Relaxed structures from a DFT study of these cases:
- solid SiI4; molecular crystal, 8 formula units per primitive cell
- gaseous SiI4; 8 formula units per primitive cell

They can include metastable forms, forms that only their symmetry keeps from distorting, and reference structures, such as a clean host or a free molecule. Many lattices were held, and may come from another functional.

The crystal (SiI4), relaxed in rev-vdW-DF2 with the lattice free:
{"group": "Pa-3", "cell": {"a": 11.819}, "sites": [["I", "8c", 0.2494, 0.2494, 0.2494], ["I", "24d", 0.0045, 0.2496, 0.5141], ["Si", "8c", 0.1294, 0.1294, 0.1294]]}
